Relaxed structures: P-3m1 CaMg2As2(0001) on P63/mmc Al5C3N(0001)

4 cells of CaMg2As2(0001) on 7 of Al5C3N(0001), with [2-1-10] along [5-4-10]; the film is strained by +1.4% and +1.4% in the plane and −0.7% along its normal. The learned potential PET-MAD placed the film on the substrate, for up to three pairs of terminations. DFT then relaxed up to 6 Å on each side of the interface, with the rest of the substrate held and the rest of the film rigid, and the same atoms of each slab alone.

The interface (70 Al, 24 As, 42 C, 12 Ca, 24 Mg and 14 N atoms), relaxed in r2SCAN+rVV10:
186
Lattice="-1.6611 8.6315 0 -6.6445 -5.7543 0 0 0 53.76" pbc="T T F"
N -4.981 -2.881 6.853
N -6.642 -0.003 6.853
N -3.32 -0.003 6.853
N -8.303 2.874 6.853
N -4.981 2.874 6.853
N -1.659 2.874 6.853
N -3.32 5.751 6.853
Al -6.643 -1.921 6.993
Al -3.321 -1.921 6.993
Al -4.982 0.956 6.993
Al -1.66 0.956 6.993
Al -6.643 3.833 6.993
Al -3.321 3.833 6.993
Al -1.66 6.71 6.993
Al -4.982 -2.881 8.884
Al -6.643 -0.004 8.884
Al -3.321 -0.004 8.884
Al -4.982 2.873 8.884
Al -1.66 2.873 8.884
Al -3.321 5.75 8.884
Al -1.66 8.628 8.884
C -6.642 -1.922 9.204
C -3.32 -1.922 9.204
C -4.981 0.955 9.204
C -1.659 0.955 9.204
C -6.642 3.833 9.204
C -3.32 3.833 9.204
C -1.659 6.71 9.204
Al -6.644 -1.918 11.116
Al -3.322 -1.918 11.116
Al -4.983 0.959 11.116
Al -1.661 0.959 11.116
Al -6.644 3.836 11.116
Al -3.322 3.836 11.116
Al -1.661 6.714 11.116
C -4.983 -2.877 12.106
C -6.644 0 12.106
C -3.322 0 12.106
C 0 0 12.106
C -4.983 2.877 12.106
C -1.661 2.877 12.106
C -3.322 5.754 12.106
Al -6.644 -3.836 13.097
Al -4.983 -0.959 13.097
Al -1.661 -0.959 13.097
Al -6.644 1.918 13.097
Al -3.322 1.918 13.097
Al -4.983 4.795 13.097
Al -1.661 4.795 13.097
C -6.644 -3.836 15.013
C -4.983 -0.959 15.013
C -1.661 -0.959 15.013
C -6.644 1.918 15.013
C -3.322 1.918 15.013
C -4.983 4.795 15.013
C -1.661 4.795 15.013
Al -4.983 -2.877 15.305
Al -6.644 0 15.305
Al -3.322 0 15.305
Al 0 0 15.305
Al -4.983 2.877 15.305
Al -1.661 2.877 15.305
Al -3.322 5.754 15.305
Al -6.644 -3.836 17.295
N -4.983 -2.877 17.295
Al -4.983 -0.959 17.295
Al -1.661 -0.959 17.295
N -6.644 0 17.295
N -3.322 0 17.295
N 0 0 17.295
Al -6.644 1.918 17.295
Al -3.322 1.918 17.295
N -4.983 2.877 17.295
N -1.661 2.877 17.295
Al -4.983 4.795 17.295
Al -1.661 4.795 17.295
N -3.322 5.754 17.295
Al -4.983 -2.877 19.285
Al -6.644 0 19.285
Al -3.322 0 19.285
Al 0 0 19.285
Al -4.983 2.877 19.285
Al -1.661 2.877 19.285
Al -3.322 5.754 19.285
C -6.644 -3.836 19.577
C -4.983 -0.959 19.577
C -1.661 -0.959 19.577
C -6.644 1.918 19.577
C -3.322 1.918 19.577
C -4.983 4.795 19.577
C -1.661 4.795 19.577
Al -6.602 -3.866 21.482
Al -4.955 -0.956 21.498
Al -1.709 -0.981 21.482
Al -6.661 1.942 21.498
Al -3.318 1.971 21.482
Al -4.984 4.796 21.509
Al -1.674 4.769 21.498
C -4.953 -2.887 22.521
C -6.645 0 22.478
C -3.329 -0.014 22.46
C -8.291 2.879 22.46
C -4.99 2.909 22.521
C -1.671 2.89 22.46
C -3.347 5.733 22.521
Al -1.662 0.959 23.35
Al -6.616 -1.961 23.426
Al -4.96 1.005 23.426
Al -1.713 6.71 23.425
Al -3.27 -1.948 23.598
Al -3.375 3.806 23.598
Al -6.645 3.896 23.598
C -1.662 0.959 25.215
C -6.642 -1.903 25.337
Al -6.645 0 25.339
C -4.998 0.953 25.336
C -1.65 6.703 25.335
C -3.21 -1.886 25.599
Al -0.086 -0.031 25.564
Al -3.307 0.088 25.566
Al -1.592 2.819 25.564
C -3.351 3.721 25.597
C -6.73 3.917 25.598
Al -4.977 -2.71 25.935
Al -5.133 2.799 25.934
Al -3.18 5.663 25.934
Mg -5.713 -4.531 27.93
Mg -2.726 -1.422 27.932
Mg -3.187 3.067 27.932
Mg -6.644 -0.003 28.192
As -5.1 -2.073 28.732
As -1.658 0.954 28.688
As -5.625 2.373 28.731
As -2.563 5.449 28.73
Ca -4.077 0.5 30.518
Ca -0.847 3.277 30.52
Ca -4.982 4.793 30.519
Ca -1.717 7.724 30.519
As -6.643 -0.002 32.238
As -5.811 -4.322 32.29
As -2.495 -1.441 32.291
As -3.319 2.879 32.29
Mg -4.982 -1.92 33.083
Mg -1.66 0.958 33.083
Mg -5.813 2.396 33.083
Mg -2.49 5.273 33.083
Mg -5.813 -4.318 34.983
Mg -2.49 -1.441 34.983
Mg -6.643 -0.002 34.983
Mg -3.321 2.875 34.983
As -4.982 -1.92 35.793
As -1.66 0.957 35.793
As -5.813 2.395 35.793
As -2.49 5.273 35.793
Ca -4.152 0.477 37.558
Ca -0.829 3.354 37.558
Ca -4.982 4.793 37.558
Ca -1.66 7.67 37.558
As -5.813 -4.317 39.323
As -2.49 -1.44 39.323
As -6.643 -0.002 39.323
As -3.321 2.876 39.323
Mg -4.982 -1.92 40.132
Mg -1.66 0.958 40.132
Mg -5.813 2.396 40.132
Mg -2.49 5.273 40.132
Mg -5.813 -4.318 42.032
Mg -2.49 -1.441 42.032
Mg -6.643 -0.002 42.032
Mg -3.321 2.875 42.032
As -4.982 -1.921 42.84
As -1.659 0.956 42.84
As -5.812 2.394 42.84
As -2.49 5.271 42.84
Ca -4.147 0.48 44.564
Ca -0.824 3.357 44.564
Ca -4.977 4.796 44.564
Ca -1.655 7.673 44.564
As -5.812 -4.317 46.385
As -2.489 -1.44 46.385
As -6.642 -0.001 46.385
As -3.32 2.876 46.385
Mg -4.982 -1.917 46.968
Mg -1.66 0.96 46.968
Mg -5.813 2.399 46.968
Mg -2.491 5.276 46.968

The strained slab of P-3m1 CaMg2As2(0001) alone (24 As, 12 Ca and 24 Mg atoms), relaxed in r2SCAN+rVV10:
60
Lattice="-1.6611 8.6315 0 -6.6445 -5.7543 0 0 0 32" pbc="T T F"
Mg -5.823 -4.321 6.588
Mg -2.498 -1.444 6.587
Mg -6.652 -0.005 6.588
Mg -3.33 2.873 6.588
As -4.989 -1.925 7.179
As -1.669 0.953 7.179
As -5.823 2.392 7.181
As -2.498 5.269 7.177
Ca -4.155 0.475 8.993
Ca -0.832 3.352 8.995
Ca -4.983 4.788 8.993
Ca -1.663 7.666 8.996
As -5.812 -4.32 10.72
As -2.49 -1.443 10.72
As -6.643 -0.004 10.721
As -3.32 2.872 10.721
Mg -4.981 -1.922 11.528
Mg -1.659 0.955 11.528
Mg -5.812 2.393 11.528
Mg -2.489 5.271 11.528
Mg -5.811 -4.321 13.428
Mg -2.489 -1.444 13.428
Mg -6.642 -0.005 13.428
Mg -3.32 2.872 13.428
As -4.981 -1.923 14.238
As -1.659 0.954 14.238
As -5.811 2.393 14.238
As -2.489 5.27 14.238
Ca -4.15 0.474 16.003
Ca -0.828 3.351 16.003
Ca -4.981 4.79 16.003
Ca -1.659 7.667 16.003
As -5.811 -4.32 17.768
As -2.489 -1.443 17.768
As -6.642 -0.005 17.768
As -3.32 2.873 17.768
Mg -4.981 -1.922 18.577
Mg -1.659 0.955 18.577
Mg -5.812 2.393 18.577
Mg -2.489 5.271 18.577
Mg -5.811 -4.321 20.477
Mg -2.489 -1.444 20.477
Mg -6.642 -0.005 20.477
Mg -3.32 2.872 20.477
As -4.98 -1.924 21.285
As -1.658 0.953 21.285
As -5.811 2.392 21.285
As -2.489 5.269 21.285
Ca -4.145 0.477 23.009
Ca -0.823 3.354 23.009
Ca -4.976 4.793 23.009
Ca -1.654 7.67 23.009
As -5.81 -4.32 24.83
As -2.488 -1.442 24.83
As -6.641 -0.004 24.83
As -3.319 2.873 24.83
Mg -4.981 -1.92 25.413
Mg -1.659 0.958 25.413
Mg -5.812 2.396 25.413
Mg -2.49 5.273 25.413

The interface (70 Al, 24 As, 42 C, 12 Ca, 24 Mg and 14 N atoms), relaxed in r2SCAN+rVV10:
186
Lattice="-1.6611 8.6315 0 -6.6445 -5.7543 0 0 0 53.76" pbc="T T F"
Al -4.984 -2.878 6.766
Al -6.645 -0.001 6.766
Al -3.323 -0.001 6.766
Al -0.001 -0.001 6.766
Al -4.984 2.876 6.766
Al -1.662 2.876 6.766
Al -3.323 5.753 6.766
C -6.645 -3.837 7.009
C -4.984 -0.96 7.009
C -1.662 -0.96 7.009
C -6.645 1.917 7.009
C -3.323 1.917 7.009
C -4.984 4.794 7.009
C -1.662 4.794 7.009
Al -6.641 -3.839 8.951
Al -4.98 -0.961 8.951
Al -1.658 -0.961 8.951
Al -6.641 1.916 8.951
Al -3.319 1.916 8.951
Al -4.98 4.793 8.951
Al -1.658 4.793 8.951
C -4.983 -2.879 9.958
C -6.644 -0.002 9.958
C -3.321 -0.002 9.958
C -4.983 2.875 9.958
C -1.66 2.875 9.958
C -3.321 5.753 9.958
C -1.66 8.63 9.958
Al -6.644 -1.919 10.943
Al -3.322 -1.919 10.943
Al -4.983 0.958 10.943
Al -1.661 0.958 10.943
Al -6.644 3.835 10.943
Al -3.322 3.835 10.943
Al -1.661 6.712 10.943
C -6.644 -1.918 12.857
C -3.322 -1.918 12.857
C -4.983 0.959 12.857
C -1.661 0.959 12.857
C -6.644 3.836 12.857
C -3.322 3.836 12.857
C -1.661 6.713 12.857
Al -4.983 -2.877 13.148
Al -6.644 0 13.148
Al -3.322 0 13.148
Al 0 0 13.148
Al -4.983 2.877 13.148
Al -1.661 2.877 13.148
Al -3.322 5.754 13.148
N -4.983 -2.877 15.139
Al -6.644 -1.918 15.139
Al -3.322 -1.918 15.139
N -6.644 0 15.139
N -3.322 0 15.139
N 0 0 15.139
Al -4.983 0.959 15.139
Al -1.661 0.959 15.139
N -4.983 2.877 15.139
N -1.661 2.877 15.139
Al -6.644 3.836 15.139
Al -3.322 3.836 15.139
N -3.322 5.754 15.139
Al -1.661 6.713 15.139
Al -4.983 -2.877 17.129
Al -6.644 0 17.129
Al -3.322 0 17.129
Al 0 0 17.129
Al -4.983 2.877 17.129
Al -1.661 2.877 17.129
Al -3.322 5.754 17.129
C -6.644 -1.918 17.421
C -3.322 -1.918 17.421
C -4.983 0.959 17.421
C -1.661 0.959 17.421
C -6.644 3.836 17.421
C -3.322 3.836 17.421
C -1.661 6.713 17.421
Al -6.644 -1.918 19.337
Al -3.322 -1.918 19.337
Al -4.983 0.959 19.337
Al -1.661 0.959 19.337
Al -6.644 3.836 19.337
Al -3.322 3.836 19.337
Al -1.661 6.713 19.337
C -4.983 -2.877 20.328
C -6.644 0 20.328
C -3.322 0 20.328
C 0 0 20.328
C -4.983 2.877 20.328
C -1.661 2.877 20.328
C -3.322 5.754 20.328
Al -6.637 -3.852 21.325
Al -5.011 -0.949 21.325
Al -1.638 -0.94 21.325
Al -6.645 1.919 21.296
Al -3.34 1.921 21.325
Al -4.979 4.766 21.325
Al -1.65 4.81 21.324
C -6.632 -3.845 23.245
C -5.025 -0.949 23.244
C -1.633 -0.928 23.244
C -6.645 1.919 23.179
C -3.337 1.912 23.245
C -4.971 4.755 23.244
C -1.66 4.811 23.244
Al -4.956 -2.878 23.52
Al -3.337 -0.023 23.52
Al -1.661 2.877 23.508
Al -3.335 5.779 23.519
Al -6.665 0.069 23.606
Al -5.033 2.825 23.606
Al -8.237 2.861 23.605
Al -6.621 -3.759 25.37
Al -5.004 -0.978 25.429
Al -1.666 -0.931 25.428
Al -3.266 1.859 25.371
Al -4.956 4.788 25.429
Al -1.739 4.777 25.369
N -4.935 -2.879 25.509
N -3.347 -0.043 25.509
N -1.661 2.877 25.518
N -3.344 5.798 25.508
N -6.64 -5.682 25.72
N -6.71 -0.035 25.72
N -4.919 2.839 25.721
Al -6.643 1.918 26.14
Mg -6.799 -4.934 28.056
Mg -7.282 -0.538 28.056
Mg -4.204 2.603 28.052
Mg -3.328 -1.912 28.299
As -6.649 1.921 28.732
As -5.819 -2.51 28.868
As -2.594 0.542 28.868
As -3.23 4.857 28.866
Ca -4.977 -0.001 30.642
Ca -1.666 2.883 30.613
Ca -5.817 4.332 30.64
Ca -2.507 7.192 30.642
As -6.643 -4.798 32.381
As -3.326 -1.913 32.383
As -7.475 -0.466 32.38
As -4.166 2.402 32.381
Mg -5.818 -2.392 33.189
Mg -2.495 0.485 33.189
Mg -6.648 1.924 33.189
Mg -3.326 4.801 33.189
Mg -6.648 -4.79 35.089
Mg -3.326 -1.913 35.089
Mg -7.479 -0.475 35.089
Mg -4.156 2.403 35.089
As -5.818 -2.393 35.899
As -2.495 0.485 35.899
As -6.648 1.923 35.899
As -3.326 4.8 35.899
Ca -4.987 0.005 37.664
Ca -1.665 2.882 37.664
Ca -5.818 4.321 37.664
Ca -2.495 7.198 37.664
As -6.648 -4.79 39.429
As -3.326 -1.912 39.429
As -7.479 -0.474 39.429
As -4.156 2.403 39.429
Mg -5.818 -2.392 40.238
Mg -2.495 0.485 40.238
Mg -6.648 1.924 40.238
Mg -3.326 4.801 40.238
Mg -6.648 -4.79 42.138
Mg -3.326 -1.913 42.138
Mg -7.479 -0.475 42.138
Mg -4.156 2.403 42.138
As -5.817 -2.394 42.946
As -2.495 0.484 42.946
As -6.648 1.922 42.946
As -3.325 4.799 42.946
Ca -4.982 0.008 44.67
Ca -1.66 2.885 44.67
Ca -5.813 4.323 44.67
Ca -2.49 7.201 44.67
As -6.647 -4.789 46.491
As -3.325 -1.912 46.491
As -7.478 -0.473 46.491
As -4.155 2.404 46.491
Mg -5.818 -2.389 47.075
Mg -2.496 0.488 47.075
Mg -6.649 1.927 47.075
Mg -3.326 4.804 47.075
